Relaxed surfaces of Ba2TcO4 (I4/mmm)

Miller indices refer to the conventional cell with roughly a = 4.0 Å, c = 13.4 Å. A slab's termination, or an adsorbate's site, needn't be the most stable one. Unless it was free, the lattice is the bulk crystal's, which may come from another functional.

A (001) slab (8 Ba, 16 O and 4 Tc atoms), relaxed in r2SCAN:
28
Lattice="5.6911 0 0 0 5.6916 0 0 0 26.6132" pbc="T T F"
O 0 0 7.921
O 2.846 2.846 7.921
Ba 2.846 0 8.008
Ba 0 2.846 8.008
Tc 0 0 9.94
O 1.423 1.423 9.933
O 4.268 1.423 9.933
Tc 2.846 2.846 9.94
O 1.423 4.269 9.933
O 4.268 4.269 9.933
Ba 2.846 0 11.913
Ba 0 2.846 11.913
O 0 0 12.012
O 2.846 2.846 12.012
O 2.846 0 14.602
O 0 2.846 14.602
Ba 0 0 14.7
Ba 2.846 2.846 14.7
Tc 2.846 0 16.673
O 1.423 1.423 16.68
O 4.268 1.423 16.68
Tc 0 2.846 16.673
O 1.423 4.269 16.68
O 4.268 4.269 16.68
Ba 0 0 18.605
Ba 2.846 2.846 18.605
O 2.846 0 18.693
O 0 2.846 18.693
